Relaxed structures from a DFT study of Zr on Ni's site at the antiphase boundary on (110) in NiAl (Pm-3m)

They can include metastable forms and reference structures, such as a clean host or a free molecule. Learned potentials proposed many of the starting structures, and made any amorphous part.

A guest at one site (Al72Ni71Zr), relaxed in r2SCAN:
144
Lattice="0 8.1003 0 -8.5917 0 0 -1.4319 -2.842 24.3886" pbc="T T T"
Al -7.166 0.42 0.939
Al -4.3 0.42 0.938
Al -1.437 0.42 0.939
Ni -8.598 2.442 0.947
Ni -5.732 2.446 0.945
Ni -2.869 2.446 0.948
Al -7.165 4.469 0.949
Al -1.437 4.469 0.948
Ni -8.597 6.494 0.948
Ni -5.733 6.496 0.946
Ni -2.868 6.495 0.948
Al -4.3 4.47 0.952
Ni -5.734 0.405 2.948
Ni -8.597 0.41 2.952
Ni -2.869 0.407 2.95
Al -7.165 2.434 2.962
Al -4.302 2.436 2.96
Al -1.436 2.436 2.962
Ni -8.597 4.459 2.971
Ni -5.74 4.456 2.973
Ni -2.863 4.458 2.973
Al -7.167 6.484 2.962
Al -4.302 6.481 2.96
Al -1.435 6.484 2.962
Al -7.166 0.406 4.97
Al -4.302 0.404 4.958
Al -1.437 0.406 4.97
Ni -8.597 2.434 4.977
Ni -5.736 2.431 4.975
Ni -2.868 2.431 4.973
Al -7.17 4.456 4.995
Al -4.302 4.456 4.983
Al -1.434 4.456 4.995
Ni -8.598 6.483 4.98
Ni -5.739 6.476 4.97
Ni -2.865 6.477 4.969
Ni -8.598 0.404 6.976
Ni -5.719 0.41 6.964
Ni -2.886 0.409 6.963
Al -7.161 2.432 6.997
Al -4.302 2.43 6.993
Al -1.442 2.432 6.997
Ni -8.599 4.444 7.044
Ni -5.725 4.465 7.009
Ni -2.879 4.463 7.009
Al -7.172 6.468 7
Al -4.302 6.48 6.985
Al -1.432 6.467 7
Al -7.103 0.39 8.928
Al -1.502 0.391 8.925
Al -4.302 0.372 9.027
Ni -8.597 2.386 9.047
Ni -5.712 2.407 9.029
Ni -2.895 2.408 9.029
Al -7.151 4.415 9.028
Al -4.302 4.427 9.028
Al -1.453 4.414 9.029
Ni -5.72 6.454 9.003
Ni -2.881 6.453 9.005
Ni -8.6 6.452 9.089
Al -4.302 2.318 11.038
Al -7.136 2.515 11.034
Al -1.468 2.519 11.032
Ni -8.595 4.468 11.047
Al -6.981 6.231 11.04
Al -1.622 6.227 11.042
Al -4.302 6.457 11.028
Ni -5.77 0.345 11.056
Ni -2.834 0.344 11.053
Ni -5.627 4.356 11.086
Ni -2.98 4.357 11.087
Zr -8.602 0.203 11.234
Ni -4.299 -0.348 13.198
Al -5.784 1.638 13.233
Al -2.812 1.637 13.23
Ni -4.3 3.6 13.227
Ni -7.131 3.764 13.205
Ni -1.468 3.763 13.204
Al -8.595 5.744 13.228
Ni -7.102 -0.414 13.256
Ni -1.498 -0.418 13.258
Al -5.67 5.682 13.279
Al -2.93 5.682 13.282
Al -8.594 1.81 13.392
Al -8.596 -0.352 15.222
Ni -4.297 1.67 15.214
Al -8.595 3.732 15.236
Al -5.731 3.686 15.234
Al -2.867 3.687 15.234
Al -5.708 -0.351 15.254
Al -2.891 -0.353 15.255
Ni -7.139 1.677 15.288
Ni -1.461 1.677 15.288
Ni -7.136 5.731 15.253
Ni -4.301 5.707 15.274
Ni -1.461 5.731 15.253
Ni -7.166 -0.371 17.251
Ni -4.299 -0.375 17.269
Ni -1.432 -0.371 17.252
Al -8.595 1.667 17.27
Al -5.72 1.657 17.277
Al -2.879 1.657 17.277
Ni -7.156 3.694 17.258
Ni -4.299 3.676 17.264
Ni -1.442 3.694 17.259
Al -8.596 5.711 17.259
Al -5.73 5.708 17.279
Al -2.868 5.708 17.278
Al -8.595 -0.374 19.278
Al -5.734 -0.375 19.282
Al -2.866 -0.375 19.282
Ni -7.166 1.649 19.287
Ni -1.433 1.648 19.285
Ni -4.3 1.651 19.297
Al -8.595 3.674 19.28
Al -5.733 3.674 19.283
Al -2.867 3.674 19.283
Ni -7.168 5.697 19.282
Ni -4.299 5.702 19.294
Ni -1.432 5.697 19.282
Al -8.597 -2.407 21.298
Al -5.734 -2.405 21.298
Al -2.866 -2.404 21.3
Ni -7.168 -0.384 21.299
Ni -4.3 -0.377 21.301
Ni -1.432 -0.383 21.297
Al -8.596 1.644 21.302
Al -5.736 1.644 21.303
Al -2.864 1.644 21.303
Ni -7.167 3.67 21.305
Ni -4.299 3.671 21.296
Ni -1.435 3.671 21.303
Ni -7.165 -2.411 23.311
Ni -4.301 -2.413 23.31
Ni -1.436 -2.411 23.311
Al -8.597 -0.386 23.316
Al -5.733 -0.387 23.317
Al -2.868 -0.387 23.316
Ni -7.163 1.641 23.32
Ni -4.301 1.638 23.317
Ni -1.437 1.639 23.323
Al -8.597 3.662 23.319
Al -5.731 3.663 23.317
Al -2.869 3.662 23.318

A guest at one site (Al72Ni71Zr), relaxed in r2SCAN:
144
Lattice="0 8.1003 0 -8.5917 0 0 -1.4319 -2.842 24.3886" pbc="T T T"
Al -7.165 0.446 0.939
Al -4.301 0.445 0.932
Al -1.437 0.445 0.939
Ni -8.597 2.471 0.919
Ni -5.739 2.473 0.91
Ni -2.864 2.474 0.912
Al -7.168 4.5 0.931
Al -4.301 4.502 0.922
Al -1.434 4.501 0.932
Ni -8.597 6.525 0.951
Ni -5.737 6.523 0.952
Ni -2.865 6.524 0.951
Al -7.168 2.488 2.933
Al -4.301 2.483 2.895
Al -1.433 2.488 2.933
Ni -8.597 4.518 2.949
Ni -5.729 4.512 2.933
Ni -2.873 4.512 2.933
Ni -8.597 0.464 2.957
Ni -5.731 0.456 2.954
Ni -2.872 0.456 2.954
Al -7.166 6.539 2.97
Al -4.301 6.54 2.965
Al -1.436 6.539 2.969
Ni -8.595 2.507 4.94
Ni -5.687 2.505 4.884
Ni -2.916 2.503 4.884
Al -7.163 0.469 4.972
Al -4.301 0.475 4.999
Al -1.439 0.469 4.972
Al -7.157 4.544 4.957
Al -4.301 4.539 4.955
Al -1.446 4.544 4.957
Ni -8.597 6.55 5.023
Ni -5.726 6.565 4.997
Ni -2.875 6.565 4.997
Al -7.027 2.549 6.813
Al -1.575 2.549 6.809
Ni -8.596 0.504 7.037
Ni -5.77 0.497 7.043
Ni -2.83 0.498 7.044
Al -4.301 2.491 6.987
Ni -8.596 4.5 7.029
Ni -5.682 4.567 6.988
Ni -2.922 4.567 6.989
Al -7.159 6.54 7.013
Al -1.442 6.54 7.013
Al -4.301 6.589 7.011
Zr -8.6 2.367 8.956
Ni -5.741 2.411 9.045
Ni -2.861 2.413 9.045
Al -7.075 4.566 9.045
Al -1.526 4.57 9.045
Al -7.036 0.233 9.131
Al -1.566 0.23 9.131
Al -4.301 0.407 9.077
Al -4.301 4.412 9.063
Ni -5.655 6.446 9.077
Ni -2.951 6.446 9.075
Ni -8.595 6.478 9.053
Ni -5.68 0.326 11.145
Ni -2.918 0.325 11.145
Ni -8.598 0.381 11.077
Al -4.301 2.389 11.055
Ni -8.595 4.364 11.053
Ni -5.74 4.406 11.088
Ni -2.862 4.407 11.088
Al -7.173 6.429 11.081
Al -4.301 6.407 11.089
Al -1.429 6.429 11.081
Al -7.086 2.367 11.185
Al -1.517 2.368 11.187
Ni -7.167 -0.418 13.226
Ni -1.431 -0.421 13.227
Ni -4.299 3.633 13.217
Ni -4.303 -0.454 13.254
Al -8.597 1.594 13.289
Al -5.71 1.583 13.296
Al -2.891 1.581 13.297
Ni -7.153 3.629 13.254
Ni -1.45 3.629 13.255
Al -8.596 5.638 13.252
Al -5.739 5.644 13.263
Al -2.861 5.646 13.263
Al -8.596 -0.427 15.229
Al -5.736 -0.431 15.239
Al -2.864 -0.431 15.238
Al -8.596 3.626 15.239
Al -5.727 3.626 15.24
Al -2.874 3.626 15.239
Ni -4.3 5.646 15.245
Ni -7.167 5.65 15.24
Ni -1.433 5.651 15.24
Ni -7.159 1.599 15.259
Ni -4.301 1.595 15.263
Ni -1.441 1.599 15.259
Ni -7.166 -0.446 17.251
Ni -4.299 -0.44 17.253
Ni -1.435 -0.446 17.251
Al -8.596 1.589 17.267
Al -5.733 1.591 17.273
Al -2.868 1.591 17.272
Ni -7.165 3.607 17.256
Ni -4.299 3.613 17.257
Ni -1.436 3.607 17.254
Al -8.595 5.638 17.262
Al -5.734 5.639 17.262
Al -2.867 5.639 17.262
Al -8.596 -0.418 19.269
Al -5.732 -0.417 19.269
Al -2.869 -0.416 19.27
Ni -7.166 1.607 19.284
Ni -4.301 1.611 19.285
Ni -1.435 1.608 19.282
Al -8.597 3.634 19.276
Al -5.734 3.634 19.274
Al -2.866 3.634 19.276
Ni -7.164 5.66 19.282
Ni -4.3 5.66 19.278
Ni -1.437 5.661 19.279
Al -8.598 -2.422 21.293
Al -5.732 -2.421 21.293
Al -2.868 -2.423 21.292
Ni -7.165 -0.393 21.282
Ni -4.301 -0.396 21.284
Ni -1.436 -0.393 21.282
Al -8.598 1.631 21.292
Al -5.733 1.629 21.292
Al -2.867 1.63 21.291
Ni -7.163 3.658 21.295
Ni -4.301 3.653 21.294
Ni -1.438 3.658 21.297
Ni -7.166 -2.407 23.308
Ni -4.299 -2.407 23.306
Ni -1.437 -2.41 23.31
Al -8.599 -0.384 23.296
Al -5.732 -0.384 23.296
Al -2.867 -0.384 23.296
Ni -7.166 1.642 23.3
Ni -4.299 1.642 23.303
Ni -1.437 1.639 23.304
Al -8.597 3.667 23.313
Al -5.733 3.669 23.315
Al -2.868 3.668 23.313

A guest at one site (Al72Ni71Zr), relaxed in r2SCAN:
144
Lattice="0 8.1003 0 -8.5917 0 0 -1.4319 -2.842 24.3886" pbc="T T T"
Al -7.162 0.437 0.913
Al -4.3 0.437 0.895
Al -1.439 0.437 0.913
Ni -8.596 2.459 0.92
Ni -5.735 2.467 0.918
Ni -2.866 2.467 0.917
Al -7.17 4.489 0.942
Al -4.301 4.49 0.932
Al -1.431 4.489 0.942
Ni -8.597 6.516 0.929
Ni -5.734 6.511 0.928
Ni -2.866 6.511 0.928
Ni -8.596 0.444 2.911
Ni -5.704 0.444 2.899
Ni -2.895 0.443 2.902
Al -7.165 2.479 2.937
Al -4.3 2.474 2.928
Al -1.436 2.479 2.938
Al -7.165 6.511 2.947
Al -4.3 6.515 2.947
Al -1.435 6.511 2.949
Ni -8.597 4.495 2.998
Ni -5.727 4.496 2.959
Ni -2.874 4.494 2.959
Al -7.074 0.457 4.839
Al -1.526 0.457 4.844
Ni -5.704 2.482 4.949
Ni -2.9 2.482 4.949
Al -4.3 0.445 4.976
Ni -8.596 2.447 5.005
Al -7.157 4.5 4.977
Al -4.3 4.506 4.974
Al -1.444 4.5 4.978
Ni -5.723 6.524 4.98
Ni -2.877 6.524 4.979
Ni -8.595 6.559 5.027
Ni -5.75 0.438 7.036
Ni -2.855 0.439 7.037
Al -4.3 2.432 7.018
Al -7.054 2.616 6.994
Al -1.548 2.609 6.994
Ni -8.602 4.489 7.031
Ni -5.641 4.488 7.037
Ni -2.954 4.489 7.036
Al -7.054 6.354 7.04
Al -1.546 6.362 7.04
Al -4.3 6.533 7.028
Zr -8.588 0.439 7.081
Ni -8.597 2.365 9.039
Al -4.301 0.383 9.096
Ni -5.741 2.401 9.06
Ni -2.866 2.402 9.063
Al -7.164 4.432 9.089
Al -4.301 4.411 9.094
Al -1.439 4.432 9.089
Ni -5.699 6.435 9.096
Ni -2.903 6.436 9.095
Ni -8.597 6.489 9.053
Al -7.036 0.358 9.265
Al -1.565 0.359 9.258
Ni -8.598 0.373 11.127
Al -7.169 2.415 11.07
Al -4.302 2.401 11.06
Al -1.434 2.413 11.07
Ni -8.598 4.431 11.071
Ni -5.73 4.413 11.094
Ni -2.872 4.412 11.094
Al -7.165 6.431 11.079
Al -4.301 6.43 11.081
Al -1.438 6.432 11.079
Ni -5.687 0.353 11.176
Ni -2.913 0.353 11.174
Ni -7.17 -0.403 13.228
Ni -4.301 -0.411 13.246
Ni -1.434 -0.403 13.228
Ni -7.167 3.662 13.211
Ni -4.302 3.655 13.217
Ni -1.436 3.661 13.211
Al -8.597 1.625 13.261
Al -5.731 1.628 13.271
Al -2.87 1.628 13.27
Al -8.597 5.67 13.259
Al -5.734 5.671 13.262
Al -2.868 5.671 13.261
Al -8.597 -0.401 15.226
Al -5.736 -0.399 15.23
Al -2.866 -0.398 15.229
Ni -7.168 1.624 15.24
Ni -4.301 1.629 15.246
Ni -1.433 1.625 15.239
Al -8.596 3.649 15.22
Al -5.735 3.651 15.22
Al -2.867 3.65 15.218
Ni -7.167 5.672 15.239
Ni -4.3 5.678 15.238
Ni -1.436 5.673 15.239
Ni -7.166 -0.422 17.245
Ni -4.301 -0.414 17.247
Ni -1.435 -0.422 17.243
Ni -7.165 3.632 17.242
Ni -4.3 3.635 17.233
Ni -1.437 3.632 17.239
Al -8.597 1.613 17.257
Al -5.735 1.614 17.257
Al -2.867 1.613 17.257
Al -8.597 5.66 17.253
Al -5.733 5.663 17.252
Al -2.869 5.663 17.253
Al -8.598 -0.4 19.264
Al -5.733 -0.401 19.263
Al -2.868 -0.401 19.263
Ni -7.163 1.625 19.274
Ni -4.301 1.622 19.275
Ni -1.438 1.624 19.275
Al -8.597 3.648 19.262
Al -5.732 3.648 19.261
Al -2.868 3.647 19.261
Ni -7.164 5.675 19.265
Ni -4.302 5.672 19.266
Ni -1.437 5.675 19.265
Al -8.598 -2.415 21.275
Al -5.732 -2.416 21.275
Al -2.869 -2.416 21.275
Ni -7.164 -0.388 21.279
Ni -4.301 -0.389 21.282
Ni -1.438 -0.389 21.283
Al -8.597 1.635 21.286
Al -5.733 1.636 21.289
Al -2.868 1.635 21.286
Ni -7.165 3.662 21.281
Ni -4.3 3.66 21.281
Ni -1.437 3.664 21.285
Ni -7.166 -2.411 23.279
Ni -4.299 -2.409 23.28
Ni -1.437 -2.411 23.284
Al -8.597 -0.384 23.296
Al -5.733 -0.383 23.294
Al -2.867 -0.383 23.296
Ni -7.17 1.639 23.307
Ni -4.296 1.64 23.306
Ni -1.436 1.639 23.306
Al -8.596 3.664 23.301
Al -5.733 3.663 23.298
Al -2.869 3.664 23.3

A guest at one site (Al72Ni71Zr), relaxed in r2SCAN:
144
Lattice="0 8.1003 0 -8.5917 0 0 -1.4319 -2.842 24.3886" pbc="T T T"
Al -7.06 0.396 0.767
Al -1.542 0.396 0.768
Al -4.301 0.405 0.921
Ni -5.727 2.43 0.938
Ni -2.879 2.431 0.936
Al -4.301 4.447 0.922
Al -7.159 4.453 0.928
Al -1.443 4.453 0.928
Ni -5.709 6.468 0.917
Ni -2.893 6.469 0.917
Ni -8.597 2.397 0.97
Ni -8.595 6.504 0.953
Zr -8.595 0.415 2.973
Ni -5.75 0.414 2.982
Ni -2.854 0.416 2.981
Al -4.301 2.416 2.982
Al -7.057 2.593 2.995
Al -1.546 2.592 2.992
Ni -8.598 4.464 2.981
Ni -5.646 4.465 2.982
Ni -2.956 4.466 2.98
Al -7.057 6.338 2.965
Al -1.544 6.34 2.963
Al -4.301 6.517 2.974
Al -4.301 0.433 5.042
Ni -8.599 2.437 4.999
Ni -5.708 2.469 5.04
Ni -2.895 2.469 5.039
Al -7.158 4.485 5.034
Al -4.301 4.494 5.041
Al -1.445 4.486 5.034
Ni -8.597 6.539 4.984
Ni -5.725 6.511 5.017
Ni -2.875 6.511 5.016
Al -7.069 0.445 5.191
Al -1.534 0.445 5.189
Ni -8.598 4.495 7.015
Ni -8.6 0.446 7.115
Ni -5.703 0.449 7.13
Ni -2.899 0.448 7.131
Al -7.163 2.476 7.067
Al -4.301 2.472 7.069
Al -1.44 2.477 7.067
Ni -5.725 4.501 7.057
Ni -2.879 4.5 7.057
Al -7.164 6.505 7.059
Al -4.3 6.513 7.055
Al -1.438 6.504 7.059
Al -7.164 0.414 9.111
Al -4.301 0.413 9.132
Al -1.438 0.413 9.111
Ni -8.597 2.436 9.084
Ni -5.734 2.439 9.09
Ni -2.867 2.44 9.091
Al -7.169 4.464 9.076
Al -4.301 4.464 9.087
Al -1.432 4.465 9.076
Ni -8.596 6.492 9.075
Ni -5.734 6.486 9.081
Ni -2.869 6.486 9.08
Ni -8.596 0.403 11.107
Ni -5.733 0.4 11.112
Ni -2.866 0.402 11.113
Al -7.166 2.436 11.061
Al -4.301 2.438 11.064
Al -1.436 2.437 11.062
Ni -8.596 4.454 11.082
Ni -5.737 4.455 11.082
Ni -2.863 4.455 11.081
Al -7.167 6.482 11.054
Al -4.3 6.48 11.059
Al -1.435 6.482 11.054
Ni -7.168 -0.375 13.211
Ni -4.3 -0.373 13.213
Ni -1.433 -0.375 13.21
Al -8.596 1.649 13.247
Al -5.732 1.647 13.248
Al -2.867 1.648 13.25
Ni -7.163 3.681 13.206
Ni -4.301 3.685 13.201
Ni -1.438 3.682 13.205
Al -8.596 5.696 13.237
Al -5.733 5.699 13.236
Al -2.867 5.699 13.238
Al -8.597 -0.38 15.208
Al -5.733 -0.382 15.207
Al -2.866 -0.381 15.207
Ni -7.163 1.646 15.225
Ni -4.3 1.641 15.226
Ni -1.436 1.647 15.227
Al -8.596 3.669 15.203
Al -5.732 3.668 15.203
Al -2.868 3.668 15.203
Ni -7.164 5.695 15.212
Ni -4.301 5.692 15.213
Ni -1.435 5.695 15.212
Ni -7.164 -0.418 17.224
Ni -4.298 -0.417 17.225
Ni -1.436 -0.419 17.228
Al -8.597 1.615 17.241
Al -5.733 1.615 17.244
Al -2.868 1.615 17.241
Ni -7.165 3.635 17.22
Ni -4.299 3.633 17.219
Ni -1.436 3.635 17.224
Al -8.598 5.666 17.226
Al -5.732 5.666 17.226
Al -2.868 5.665 17.226
Al -8.597 -0.408 19.246
Al -5.733 -0.407 19.241
Al -2.867 -0.408 19.246
Al -8.597 3.638 19.242
Al -5.733 3.638 19.237
Al -2.868 3.639 19.242
Ni -7.167 5.665 19.23
Ni -4.298 5.667 19.231
Ni -1.437 5.665 19.236
Ni -7.17 1.615 19.266
Ni -4.296 1.617 19.265
Ni -1.437 1.615 19.265
Al -8.596 -2.433 21.247
Al -5.733 -2.432 21.224
Al -2.87 -2.433 21.247
Ni -7.164 -0.402 21.26
Ni -4.301 -0.402 21.26
Ni -1.438 -0.408 21.266
Al -8.601 1.617 21.282
Al -5.733 1.617 21.273
Al -2.865 1.617 21.282
Ni -7.165 3.642 21.251
Ni -4.3 3.641 21.252
Ni -1.438 3.646 21.257
Ni -7.131 -2.439 23.219
Ni -4.334 -2.44 23.221
Ni -1.436 -2.44 23.243
Al -8.595 -0.404 23.282
Al -5.733 -0.409 23.288
Al -2.87 -0.404 23.283
Ni -7.158 1.609 23.298
Ni -4.307 1.608 23.297
Ni -1.437 1.61 23.336
Al -8.594 3.626 23.274
Al -5.734 3.631 23.274
Al -2.871 3.625 23.275

A guest at one site (Al72Ni71Zr), relaxed in r2SCAN:
144
Lattice="0 8.1003 0 -8.5917 0 0 -1.4319 -2.842 24.3886" pbc="T T T"
Zr -8.597 2.435 0.949
Al -7.054 0.262 0.956
Al -1.547 0.263 0.955
Al -4.301 0.439 0.954
Ni -5.748 2.438 0.956
Ni -2.854 2.44 0.954
Al -4.301 4.44 0.953
Al -7.057 4.613 0.954
Al -1.545 4.614 0.953
Ni -8.596 6.49 0.954
Ni -5.647 6.488 0.961
Ni -2.956 6.489 0.959
Ni -8.597 0.444 2.972
Ni -5.715 0.406 3.012
Ni -2.885 0.407 3.012
Al -4.3 2.438 3.011
Ni -8.598 4.432 2.971
Ni -5.715 4.467 3.009
Ni -2.886 4.467 3.009
Al -7.16 6.488 3.005
Al -4.301 6.489 3.012
Al -1.442 6.489 3.004
Al -7.063 2.44 3.161
Al -1.539 2.44 3.16
Al -7.164 0.41 5.046
Al -4.301 0.416 5.046
Al -1.437 0.41 5.046
Al -7.164 4.481 5.045
Al -4.3 4.476 5.045
Al -1.438 4.481 5.045
Ni -8.597 6.494 4.981
Ni -5.726 6.496 5.019
Ni -2.875 6.496 5.018
Ni -8.598 2.446 5.072
Ni -5.699 2.447 5.09
Ni -2.902 2.445 5.091
Al -7.169 6.5 7.037
Al -4.301 6.501 7.046
Al -1.432 6.501 7.037
Ni -8.597 0.433 7.068
Ni -5.734 0.428 7.075
Ni -2.868 0.428 7.073
Al -7.164 2.451 7.068
Al -4.301 2.451 7.091
Al -1.438 2.45 7.068
Ni -8.597 4.48 7.068
Ni -5.734 4.485 7.073
Ni -2.868 4.485 7.073
Al -7.167 0.403 9.084
Al -4.3 0.403 9.088
Al -1.435 0.403 9.085
Ni -8.597 2.43 9.082
Ni -5.736 2.428 9.087
Ni -2.864 2.429 9.089
Al -7.167 4.456 9.086
Al -4.3 4.456 9.089
Al -1.435 4.457 9.085
Ni -8.598 6.48 9.06
Ni -5.737 6.479 9.061
Ni -2.864 6.481 9.059
Al -7.166 6.479 11.044
Al -4.3 6.478 11.041
Al -1.436 6.48 11.044
Ni -8.595 0.402 11.082
Ni -5.734 0.398 11.081
Ni -2.868 0.399 11.083
Al -7.166 2.43 11.055
Al -4.302 2.43 11.056
Al -1.435 2.429 11.056
Ni -8.597 4.447 11.085
Ni -5.734 4.448 11.085
Ni -2.865 4.447 11.086
Ni -7.167 -0.372 13.189
Ni -4.301 -0.374 13.189
Ni -1.436 -0.372 13.188
Al -8.597 1.647 13.236
Al -5.732 1.645 13.234
Al -2.869 1.647 13.235
Ni -7.163 3.677 13.201
Ni -4.302 3.677 13.202
Ni -1.437 3.676 13.204
Al -8.597 5.694 13.23
Al -5.732 5.696 13.23
Al -2.867 5.694 13.23
Al -8.598 -0.382 15.185
Al -5.732 -0.383 15.185
Al -2.867 -0.383 15.185
Ni -7.164 1.642 15.21
Ni -4.3 1.642 15.213
Ni -1.438 1.641 15.213
Al -8.597 3.668 15.201
Al -5.733 3.668 15.203
Al -2.868 3.668 15.2
Ni -7.166 5.694 15.208
Ni -4.3 5.694 15.208
Ni -1.436 5.695 15.21
Ni -7.167 -0.411 17.191
Ni -4.298 -0.411 17.192
Ni -1.437 -0.411 17.198
Al -8.598 1.622 17.227
Al -5.733 1.623 17.223
Al -2.868 1.622 17.227
Ni -7.17 3.638 17.227
Ni -4.295 3.639 17.225
Ni -1.436 3.638 17.226
Al -8.597 5.668 17.226
Al -5.733 5.668 17.222
Al -2.868 5.668 17.226
Al -8.595 -0.402 19.218
Al -5.733 -0.403 19.195
Al -2.87 -0.402 19.219
Ni -7.164 1.627 19.237
Ni -4.301 1.627 19.236
Ni -1.438 1.622 19.242
Al -5.733 3.649 19.243
Ni -7.165 5.67 19.237
Ni -4.3 5.671 19.236
Ni -1.437 5.676 19.241
Al -8.601 3.648 19.252
Al -2.865 3.649 19.252
Ni -7.131 -0.394 21.196
Ni -4.335 -0.394 21.197
Ni -1.436 -0.395 21.219
Al -8.596 -2.432 21.254
Al -5.733 -2.426 21.256
Al -2.87 -2.432 21.254
Al -8.595 1.639 21.254
Al -5.733 1.635 21.255
Al -2.871 1.639 21.254
Ni -7.159 3.657 21.274
Ni -4.306 3.656 21.274
Ni -1.437 3.655 21.309
Al -8.49 -0.397 23.131
Al -2.975 -0.397 23.13
Ni -7.15 -2.429 23.286
Ni -4.315 -2.428 23.286
Ni -1.436 -2.395 23.324
Al -5.733 -0.399 23.284
Ni -7.148 1.632 23.284
Ni -4.32 1.633 23.283
Ni -1.436 1.594 23.325
Al -8.59 3.65 23.292
Al -5.733 3.653 23.288
Al -2.875 3.651 23.292
